Relaxed structures: F-43m CuI(100) on Pna21 CdP2(100)

8 cells of CuI(100) on 5 of CdP2(100), with [001] along [012]; the film is strained by +0.9% and −3.4% in the plane and +2.0% along its normal. The learned potential PET-MAD placed the film on the substrate, for up to three pairs of terminations. DFT then relaxed up to 6 Å on each side of the interface, with the rest of the substrate held and the rest of the film rigid, and the same atoms of each slab alone.

The interface (40 Cd, 56 Cu, 56 I and 80 P atoms), relaxed in r2SCAN+rVV10:
232
Lattice="-10.3401 5.4024 0 -5.1701 -10.8047 0 0 0 53.76" pbc="T T F"
P -5.818 -8.306 7.437
P -10.988 -2.904 7.437
P -5.818 -2.904 7.437
P -10.988 2.499 7.437
P -5.818 2.499 7.437
Cd -12.715 -4.758 7.722
Cd -7.545 -4.758 7.722
Cd -2.375 -4.758 7.722
Cd -7.545 0.645 7.722
Cd -2.375 0.645 7.722
P -12.099 -6.962 8.729
P -6.929 -6.962 8.729
P -12.099 -1.56 8.729
P -6.929 -1.56 8.729
P -1.759 -1.56 8.729
P -4.46 -9.308 8.882
P -9.63 -3.906 8.882
P -4.46 -3.906 8.882
P -9.63 1.497 8.882
P -4.46 1.497 8.882
P -8.552 -7.787 9.988
P -13.722 -2.385 9.988
P -8.552 -2.385 9.988
P -3.382 -2.385 9.988
P -8.552 3.017 9.988
Cd -10.326 -5.959 10.328
Cd -5.156 -5.959 10.328
Cd -10.326 -0.557 10.328
Cd -5.156 -0.557 10.328
Cd -10.326 4.845 10.328
Cd -7.752 -8.645 12.221
Cd -12.922 -3.242 12.221
Cd -7.752 -3.242 12.221
Cd -2.582 -3.242 12.221
Cd -7.752 2.16 12.221
P -11.135 -5.085 12.556
P -5.965 -5.085 12.556
P -11.135 0.318 12.556
P -5.965 0.318 12.556
P -0.795 0.318 12.556
P -12.153 -6.628 13.68
P -6.983 -6.628 13.68
P -12.153 -1.226 13.68
P -6.983 -1.226 13.68
P -1.813 -1.226 13.68
P -14.738 -4.176 13.804
P -9.568 -4.176 13.804
P -4.398 -4.176 13.804
P -9.568 1.226 13.804
P -4.398 1.226 13.804
P -13.72 -5.72 14.928
P -8.55 -5.72 14.928
P -3.38 -5.72 14.928
P -8.55 -0.317 14.928
P -3.38 -0.317 14.928
Cd -10.337 -7.562 15.263
Cd -5.167 -7.562 15.263
Cd -10.337 -2.16 15.263
Cd -5.167 -2.16 15.263
Cd -10.337 3.242 15.263
Cd -12.922 -4.861 17.181
Cd -7.752 -4.861 17.181
Cd -2.582 -4.861 17.181
Cd -7.752 0.541 17.181
Cd -2.582 0.541 17.181
P -5.965 -8.421 17.516
P -11.135 -3.019 17.516
P -5.965 -3.019 17.516
P -11.135 2.384 17.516
P -5.965 2.384 17.516
P -12.153 -6.877 18.64
P -6.983 -6.877 18.64
P -12.153 -1.475 18.64
P -6.983 -1.475 18.64
P -1.813 -1.475 18.64
P -14.738 -3.927 18.764
P -9.568 -3.927 18.764
P -4.398 -3.927 18.764
P -9.568 1.475 18.764
P -4.398 1.475 18.764
P -8.55 -7.786 19.887
P -13.72 -2.384 19.887
P -8.55 -2.384 19.887
P -3.38 -2.384 19.887
P -8.55 3.019 19.887
Cd -10.337 -5.943 20.223
Cd -5.167 -5.944 20.223
Cd -10.337 -0.541 20.223
Cd -5.167 -0.541 20.223
Cd -10.337 4.861 20.223
Cd -7.716 -8.624 22.127
Cd -12.909 -3.35 22.078
Cd -7.649 -3.269 22.095
Cd -7.801 2.188 22.148
Cd -2.671 -3.194 22.227
P -6.068 0.317 22.388
P -11.194 0.374 22.405
P -11.08 -5.127 22.475
P -0.817 0.28 22.498
P -5.836 -5.083 22.55
P -12.161 -1.271 23.409
P -12.107 -6.66 23.625
P -7.001 -6.581 23.608
P -7.082 -1.198 23.565
P -4.49 1.283 23.564
P -14.7 -4.246 23.717
P -9.507 -4.136 23.656
P -1.924 -1.148 23.701
P -9.592 1.198 23.697
P -4.32 -4.257 23.954
P -3.246 -5.927 24.899
P -13.488 -5.571 24.924
P -8.404 -5.509 24.931
Cd -10.222 -2.041 24.915
P -3.482 -0.079 24.895
Cd -5.149 -7.633 25.047
Cd -10.126 -7.474 25.046
P -8.483 -0.172 24.957
Cd -10.255 3.28 24.966
Cd -5.187 -2.064 25.059
Cu -7.223 -4.363 26.419
Cu -3.442 1.249 26.679
Cu -12.402 -0.859 26.753
Cu -8.824 4.418 26.89
I -11.141 -2.949 27.684
I -6.994 -2.088 27.697
I -5.646 -5.964 27.795
I -8.202 2.216 27.908
I -4.691 -9.758 27.997
I -9.505 -7.52 27.976
I -12.059 1.296 27.967
I -3.124 -0.701 28.319
Cu -3.628 -5.214 29.281
Cu -9.092 -2.521 29.281
Cu -7.547 -6.494 29.43
Cu -12.95 -3.873 29.43
Cu -5.262 -1.37 29.54
Cu -10.078 1.562 29.559
Cu -6.358 2.826 29.583
Cu -1.222 0.212 29.733
I -12.169 -5.859 30.905
I -8.345 -4.496 30.858
I -13.466 -1.81 30.922
I -9.568 -0.546 30.919
I -7.044 -8.49 31.023
I -4.417 -3.329 30.983
I -5.727 0.765 30.978
I -10.843 3.539 31.046
Cu -5.07 -7.927 32.525
Cu -10.24 -5.226 32.525
Cu -6.362 -3.875 32.525
Cu -2.485 -2.525 32.525
Cu -11.532 -1.174 32.525
Cu -7.655 0.176 32.525
Cu -3.777 1.527 32.525
Cu -8.947 4.228 32.525
I -9.593 -7.252 34.003
I -5.716 -5.901 34.003
I -14.763 -4.55 34.003
I -10.886 -3.2 34.003
I -7.008 -1.849 34.003
I -3.131 -0.499 34.003
I -12.178 0.852 34.003
I -8.301 2.202 34.003
Cu -7.655 -6.576 35.577
Cu -3.777 -5.226 35.577
Cu -12.825 -3.875 35.577
Cu -8.947 -2.525 35.577
Cu -5.07 -1.174 35.577
Cu -1.192 0.176 35.577
Cu -10.24 1.527 35.577
Cu -6.362 2.878 35.577
I -7.008 -8.602 37.055
I -12.178 -5.901 37.055
I -8.301 -4.55 37.055
I -4.423 -3.2 37.055
I -13.471 -1.849 37.055
I -9.593 -0.499 37.055
I -5.716 0.852 37.055
I -10.886 3.553 37.055
Cu -5.07 -7.927 38.629
Cu -10.24 -5.226 38.629
Cu -6.362 -3.875 38.629
Cu -2.485 -2.525 38.629
Cu -11.532 -1.174 38.629
Cu -7.655 0.176 38.629
Cu -3.777 1.527 38.629
Cu -8.947 4.228 38.629
I -9.593 -7.252 40.107
I -5.716 -5.901 40.107
I -14.763 -4.55 40.107
I -10.886 -3.2 40.107
I -7.008 -1.849 40.107
I -3.131 -0.499 40.107
I -12.178 0.852 40.107
I -8.301 2.202 40.107
Cu -7.655 -6.576 41.681
Cu -3.777 -5.226 41.681
Cu -12.825 -3.875 41.681
Cu -8.947 -2.525 41.681
Cu -5.07 -1.174 41.681
Cu -1.192 0.176 41.681
Cu -10.24 1.527 41.681
Cu -6.362 2.878 41.681
I -7.014 -8.613 43.132
I -12.184 -5.911 43.132
I -4.428 -3.21 43.132
I -9.599 -0.509 43.132
I -8.305 -4.561 43.177
I -13.475 -1.86 43.177
I -5.72 0.841 43.177
I -10.89 3.542 43.177
Cu -5.051 -7.983 44.857
Cu -10.221 -5.282 44.857
Cu -6.384 -3.921 44.861
Cu -2.466 -2.581 44.857
Cu -11.554 -1.22 44.861
Cu -7.636 0.12 44.857
Cu -3.799 1.481 44.861
Cu -8.969 4.182 44.861
Cu -6.6 -9.867 45.471
Cu -11.771 -7.166 45.471
Cu -4.015 -4.465 45.471
Cu -9.185 -1.764 45.471
I -9.43 -7.258 46.345
I -5.808 -5.994 46.327
I -14.6 -4.557 46.345
I -10.978 -3.293 46.327
I -6.845 -1.856 46.345
I -3.222 -0.591 46.327
I -12.015 0.845 46.345
I -8.393 2.11 46.327

The strained slab of F-43m CuI(100) alone (56 Cu and 56 I atoms), relaxed in r2SCAN+rVV10:
112
Lattice="-10.3401 5.4024 0 -5.1701 -10.8047 0 0 0 32" pbc="T T F"
I -9.567 -7.148 6.731
I -5.619 -6.007 6.71
I -14.738 -4.445 6.729
I -10.786 -3.312 6.708
I -6.984 -1.744 6.728
I -3.032 -0.609 6.71
I -12.152 0.959 6.73
I -8.202 2.092 6.709
Cu -12.202 -1.414 7.549
Cu -4.45 1.281 7.549
Cu -7.042 -4.119 7.556
Cu -9.623 3.983 7.558
Cu -7.595 -6.528 8.281
Cu -3.725 -5.215 8.281
Cu -12.767 -3.824 8.279
Cu -8.896 -2.514 8.28
Cu -5.013 -1.126 8.279
Cu -1.139 0.186 8.281
Cu -10.18 1.576 8.28
Cu -6.311 2.887 8.282
I -6.99 -8.595 9.872
I -12.161 -5.892 9.872
I -8.286 -4.543 9.923
I -4.406 -3.192 9.872
I -13.456 -1.842 9.923
I -9.575 -0.491 9.872
I -5.701 0.859 9.923
I -10.87 3.56 9.923
Cu -5.059 -7.93 11.471
Cu -10.229 -5.229 11.471
Cu -6.351 -3.878 11.471
Cu -2.473 -2.528 11.471
Cu -11.521 -1.177 11.471
Cu -7.644 0.173 11.471
Cu -3.766 1.524 11.471
Cu -8.936 4.225 11.471
I -9.582 -7.255 12.949
I -5.704 -5.904 12.949
I -14.752 -4.554 12.949
I -10.874 -3.203 12.949
I -6.997 -1.852 12.949
I -3.119 -0.502 12.949
I -12.167 0.849 12.949
I -8.289 2.199 12.949
Cu -7.644 -6.58 14.523
Cu -3.766 -5.229 14.523
Cu -12.814 -3.878 14.523
Cu -8.936 -2.528 14.523
Cu -5.059 -1.177 14.523
Cu -1.181 0.173 14.523
Cu -10.229 1.524 14.523
Cu -6.351 2.874 14.523
I -6.997 -8.605 16.002
I -12.167 -5.904 16.002
I -8.289 -4.554 16.002
I -4.412 -3.203 16.002
I -13.46 -1.852 16.002
I -9.582 -0.502 16.002
I -5.704 0.849 16.002
I -10.874 3.55 16.002
Cu -5.059 -7.93 17.576
Cu -10.229 -5.229 17.576
Cu -6.351 -3.878 17.576
Cu -2.473 -2.528 17.576
Cu -11.521 -1.177 17.576
Cu -7.644 0.173 17.576
Cu -3.766 1.524 17.576
Cu -8.936 4.225 17.576
I -9.582 -7.255 19.054
I -5.704 -5.904 19.054
I -14.752 -4.554 19.054
I -10.874 -3.203 19.054
I -6.997 -1.852 19.054
I -3.119 -0.502 19.054
I -12.167 0.849 19.054
I -8.289 2.199 19.054
Cu -7.644 -6.58 20.628
Cu -3.766 -5.229 20.628
Cu -12.814 -3.878 20.628
Cu -8.936 -2.528 20.628
Cu -5.059 -1.177 20.628
Cu -1.181 0.173 20.628
Cu -10.229 1.524 20.628
Cu -6.351 2.874 20.628
I -7.002 -8.616 22.078
I -12.172 -5.914 22.078
I -8.294 -4.565 22.124
I -4.417 -3.213 22.078
I -13.464 -1.863 22.124
I -9.587 -0.512 22.078
I -5.709 0.838 22.124
I -10.879 3.539 22.124
Cu -5.039 -7.986 23.803
Cu -10.21 -5.285 23.803
Cu -6.373 -3.924 23.807
Cu -2.454 -2.584 23.803
Cu -11.543 -1.223 23.807
Cu -7.624 0.117 23.803
Cu -3.788 1.478 23.807
Cu -8.958 4.179 23.807
Cu -6.589 -9.871 24.418
Cu -11.759 -7.169 24.418
Cu -4.004 -4.468 24.418
Cu -9.174 -1.767 24.418
I -9.419 -7.261 25.292
I -5.796 -5.997 25.273
I -14.589 -4.56 25.292
I -10.966 -3.296 25.273
I -6.834 -1.859 25.292
I -3.211 -0.595 25.273
I -12.004 0.842 25.292
I -8.381 2.107 25.273

The interface (40 Cd, 56 Cu, 56 I and 80 P atoms), relaxed in r2SCAN+rVV10:
232
Lattice="-10.3401 5.4024 0 -5.1701 -10.8047 0 0 0 56" pbc="T T F"
P -5.818 -8.306 6.942
P -10.988 -2.904 6.942
P -5.818 -2.904 6.942
P -10.988 2.499 6.942
P -5.818 2.499 6.942
Cd -12.715 -4.758 7.227
Cd -7.545 -4.758 7.227
Cd -2.375 -4.758 7.227
Cd -7.545 0.645 7.227
Cd -2.375 0.645 7.227
P -12.099 -6.962 8.234
P -6.929 -6.962 8.234
P -12.099 -1.56 8.234
P -6.929 -1.56 8.234
P -1.759 -1.56 8.234
P -4.46 -9.308 8.386
P -9.63 -3.906 8.386
P -4.46 -3.906 8.386
P -9.63 1.497 8.386
P -4.46 1.497 8.386
P -8.552 -7.787 9.493
P -13.722 -2.385 9.493
P -8.552 -2.385 9.493
P -3.382 -2.385 9.493
P -8.552 3.017 9.493
Cd -10.326 -5.959 9.833
Cd -5.156 -5.959 9.833
Cd -10.326 -0.557 9.833
Cd -5.156 -0.557 9.833
Cd -10.326 4.845 9.833
Cd -7.752 -8.645 11.726
Cd -12.922 -3.242 11.726
Cd -7.752 -3.242 11.726
Cd -2.582 -3.242 11.726
Cd -7.752 2.16 11.726
P -11.135 -5.085 12.061
P -5.965 -5.085 12.061
P -11.135 0.318 12.061
P -5.965 0.318 12.061
P -0.795 0.318 12.061
P -12.153 -6.628 13.185
P -6.983 -6.628 13.185
P -12.153 -1.226 13.185
P -6.983 -1.226 13.185
P -1.813 -1.226 13.185
P -14.738 -4.176 13.309
P -9.568 -4.176 13.309
P -4.398 -4.176 13.309
P -9.568 1.226 13.309
P -4.398 1.226 13.309
P -13.72 -5.72 14.433
P -8.55 -5.72 14.433
P -3.38 -5.72 14.433
P -8.55 -0.317 14.433
P -3.38 -0.317 14.433
Cd -10.337 -7.562 14.768
Cd -5.167 -7.562 14.768
Cd -10.337 -2.16 14.768
Cd -5.167 -2.16 14.768
Cd -10.337 3.242 14.768
Cd -12.922 -4.861 16.686
Cd -7.752 -4.861 16.686
Cd -2.582 -4.861 16.686
Cd -7.752 0.541 16.686
Cd -2.582 0.541 16.686
P -5.965 -8.421 17.021
P -11.135 -3.019 17.021
P -5.965 -3.019 17.021
P -11.135 2.384 17.021
P -5.965 2.384 17.021
P -12.153 -6.877 18.144
P -6.983 -6.877 18.144
P -12.153 -1.475 18.144
P -6.983 -1.475 18.144
P -1.813 -1.475 18.144
P -14.738 -3.927 18.269
P -9.568 -3.927 18.269
P -4.398 -3.927 18.269
P -9.568 1.475 18.269
P -4.398 1.475 18.269
P -8.55 -7.786 19.392
P -13.72 -2.384 19.392
P -8.55 -2.384 19.392
P -3.38 -2.384 19.392
P -8.55 3.019 19.392
Cd -10.337 -5.943 19.727
Cd -5.167 -5.944 19.727
Cd -10.337 -0.541 19.727
Cd -5.167 -0.541 19.727
Cd -10.337 4.861 19.727
Cd -7.725 -8.658 21.624
Cd -12.912 -3.25 21.645
Cd -7.745 -3.249 21.636
Cd -2.565 -3.209 21.642
Cd -7.76 2.178 21.656
P -11.135 -5.104 21.988
P -5.953 -5.069 21.957
P -11.146 0.338 21.953
P -5.992 0.321 21.964
P -0.776 0.319 21.99
P -12.216 -6.595 23.138
P -7.008 -6.608 23.063
P -12.23 -1.164 23.078
P -7.069 -1.189 23.094
P -1.873 -1.169 23.122
P -9.507 -4.258 23.232
P -4.359 -4.188 23.213
P -9.552 1.186 23.228
P -4.369 1.189 23.201
P -14.685 -4.22 23.259
Cd -10.134 -7.448 24.328
Cd -4.951 -7.412 24.317
Cd -10.183 -2.072 24.288
Cd -4.968 -1.999 24.278
Cd -10.143 3.367 24.343
P -8.363 -5.616 24.5
P -3.239 -5.523 24.499
P -8.473 -0.194 24.497
P -3.263 -0.128 24.526
P -13.584 -5.57 24.562
I -6.495 1.232 27.061
I -9.837 -3.928 27.19
I -1.443 -2.011 27.154
I -4.074 -8.007 27.328
Cu -7.852 0.763 29.092
Cu -8.34 -3.857 29.171
Cu -2.81 -2.05 29.23
Cu -13.449 -1.227 29.173
Cu -5.383 1.588 29.222
Cu -10.706 4.249 29.214
Cu -5.537 -7.449 29.254
Cu -10.771 -4.762 29.317
I -8.084 -1.544 30.33
I -6.844 -5.603 30.358
I -2.954 -4.384 30.368
I -9.348 2.394 30.429
I -5.582 -9.776 30.502
I -10.661 -7.003 30.481
I -4.211 -0.322 30.452
I -12.004 -2.916 30.583
Cu -8.693 -6.349 32.028
Cu -4.879 -5.007 31.999
Cu -13.966 -3.688 32.031
Cu -9.941 -2.267 31.994
Cu -6.201 -0.982 32.01
Cu -11.337 1.725 31.968
Cu -7.456 3.102 32.023
Cu -2.335 0.38 32.065
I -8.101 -8.387 33.49
I -4.224 -7.037 33.49
I -13.271 -5.686 33.49
I -9.394 -4.336 33.49
I -5.516 -2.985 33.49
I -1.639 -1.634 33.49
I -10.686 -0.284 33.49
I -6.809 1.067 33.49
Cu -6.163 -7.712 35.064
Cu -11.333 -5.011 35.064
Cu -7.455 -3.66 35.064
Cu -3.578 -2.31 35.064
Cu -12.626 -0.959 35.064
Cu -8.748 0.391 35.064
Cu -4.871 1.742 35.064
Cu -10.04 4.443 35.064
I -5.516 -9.738 36.542
I -10.686 -7.037 36.542
I -6.809 -5.686 36.542
I -2.931 -4.336 36.542
I -11.979 -2.985 36.542
I -8.101 -1.634 36.542
I -4.224 -0.284 36.542
I -9.394 2.417 36.542
Cu -8.748 -6.362 38.117
Cu -4.87 -5.011 38.117
Cu -13.918 -3.66 38.117
Cu -10.04 -2.31 38.117
Cu -6.163 -0.959 38.117
Cu -2.285 0.391 38.117
Cu -11.333 1.742 38.117
Cu -7.455 3.092 38.117
I -8.101 -8.387 39.595
I -4.224 -7.037 39.595
I -13.271 -5.686 39.595
I -9.394 -4.336 39.595
I -5.516 -2.985 39.595
I -1.639 -1.634 39.595
I -10.686 -0.284 39.595
I -6.809 1.067 39.595
Cu -6.163 -7.712 41.169
Cu -11.333 -5.011 41.169
Cu -7.455 -3.66 41.169
Cu -3.578 -2.31 41.169
Cu -12.626 -0.959 41.169
Cu -8.748 0.391 41.169
Cu -4.871 1.742 41.169
Cu -10.04 4.443 41.169
I -5.516 -9.738 42.647
I -10.686 -7.037 42.647
I -6.809 -5.686 42.647
I -2.931 -4.336 42.647
I -11.979 -2.985 42.647
I -8.101 -1.634 42.647
I -4.224 -0.284 42.647
I -9.394 2.417 42.647
Cu -8.753 -6.374 44.225
Cu -4.863 -4.994 44.224
Cu -13.923 -3.673 44.225
Cu -10.034 -2.292 44.224
Cu -6.168 -0.972 44.225
Cu -2.278 0.409 44.224
Cu -11.338 1.73 44.225
Cu -7.448 3.11 44.224
I -8.107 -8.386 45.723
I -4.224 -7.033 45.689
I -13.277 -5.685 45.723
I -9.394 -4.332 45.689
I -5.522 -2.984 45.723
I -1.639 -1.63 45.689
I -10.692 -0.283 45.723
I -6.809 1.071 45.689
Cu -6.423 -6.923 46.994
Cu -7.199 -4.444 47.001
Cu -11.594 -4.221 46.994
Cu -12.369 -1.743 47.001
Cu -3.838 -1.52 46.994
Cu -4.614 0.958 47.001
Cu -9.009 1.181 46.994
Cu -9.784 3.659 47.001
I -6.821 -5.692 49.1
I -11.991 -2.991 49.1
I -4.236 -0.29 49.1
I -9.406 2.411 49.1

The strained slab of F-43m CuI(100) alone (56 Cu and 56 I atoms), relaxed in r2SCAN+rVV10:
112
Lattice="-10.3401 5.4024 0 -5.1701 -10.8047 0 0 0 35.84" pbc="T T F"
I -4.217 -7.017 6.913
I -9.387 -4.316 6.913
I -1.632 -1.615 6.913
I -6.802 1.086 6.913
Cu -5.458 -7.445 9.013
Cu -10.628 -4.744 9.013
Cu -8.158 -3.874 9.02
Cu -2.873 -2.043 9.013
Cu -13.328 -1.173 9.02
Cu -8.043 0.658 9.013
Cu -5.573 1.528 9.02
Cu -10.743 4.229 9.02
I -5.513 -9.71 10.239
I -10.683 -7.009 10.239
I -2.928 -4.308 10.239
I -8.098 -1.606 10.239
I -6.805 -5.661 10.277
I -11.975 -2.96 10.277
I -4.22 -0.259 10.277
I -9.39 2.442 10.277
Cu -8.75 -6.355 11.841
Cu -4.853 -4.974 11.84
Cu -13.92 -3.654 11.841
Cu -10.023 -2.273 11.84
Cu -6.165 -0.953 11.841
Cu -2.268 0.428 11.84
Cu -11.335 1.748 11.841
Cu -7.438 3.13 11.84
I -8.096 -8.366 13.316
I -4.219 -7.015 13.316
I -13.266 -5.665 13.316
I -9.389 -4.314 13.316
I -5.511 -2.964 13.316
I -1.634 -1.613 13.316
I -10.681 -0.262 13.316
I -6.804 1.088 13.316
Cu -6.158 -7.691 14.891
Cu -11.328 -4.99 14.891
Cu -7.451 -3.639 14.891
Cu -3.573 -2.288 14.891
Cu -12.621 -0.938 14.891
Cu -8.743 0.413 14.891
Cu -4.865 1.763 14.891
Cu -10.036 4.465 14.891
I -5.511 -9.716 16.369
I -10.681 -7.015 16.369
I -6.804 -5.665 16.369
I -2.926 -4.314 16.369
I -11.974 -2.964 16.369
I -8.096 -1.613 16.369
I -4.219 -0.262 16.369
I -9.389 2.439 16.369
Cu -8.743 -6.34 17.943
Cu -4.865 -4.99 17.943
Cu -13.913 -3.639 17.943
Cu -10.036 -2.288 17.943
Cu -6.158 -0.938 17.943
Cu -2.28 0.413 17.943
Cu -11.328 1.763 17.943
Cu -7.451 3.114 17.943
I -8.096 -8.366 19.421
I -4.219 -7.015 19.421
I -13.266 -5.665 19.421
I -9.389 -4.314 19.421
I -5.511 -2.964 19.421
I -1.634 -1.613 19.421
I -10.681 -0.262 19.421
I -6.804 1.088 19.421
Cu -6.158 -7.691 20.995
Cu -11.328 -4.99 20.995
Cu -7.451 -3.639 20.995
Cu -3.573 -2.288 20.995
Cu -12.621 -0.938 20.995
Cu -8.743 0.413 20.995
Cu -4.865 1.763 20.995
Cu -10.036 4.465 20.995
I -5.511 -9.716 22.473
I -10.681 -7.015 22.473
I -6.804 -5.665 22.473
I -2.926 -4.314 22.473
I -11.974 -2.964 22.473
I -8.096 -1.613 22.473
I -4.219 -0.262 22.473
I -9.389 2.439 22.473
Cu -8.748 -6.353 24.052
Cu -4.858 -4.972 24.051
Cu -13.918 -3.651 24.052
Cu -10.029 -2.271 24.051
Cu -6.163 -0.95 24.052
Cu -2.273 0.43 24.051
Cu -11.333 1.751 24.052
Cu -7.443 3.131 24.051
I -8.102 -8.365 25.549
I -4.219 -7.011 25.515
I -13.272 -5.664 25.549
I -9.389 -4.31 25.515
I -5.516 -2.963 25.549
I -1.634 -1.609 25.515
I -10.687 -0.261 25.549
I -6.804 1.092 25.515
Cu -6.418 -6.901 26.82
Cu -7.194 -4.423 26.827
Cu -11.589 -4.2 26.82
Cu -12.364 -1.722 26.827
Cu -3.833 -1.499 26.82
Cu -4.609 0.979 26.827
Cu -9.004 1.202 26.82
Cu -9.779 3.681 26.827
I -6.816 -5.671 28.927
I -11.986 -2.97 28.927
I -4.231 -0.268 28.927
I -9.401 2.433 28.927
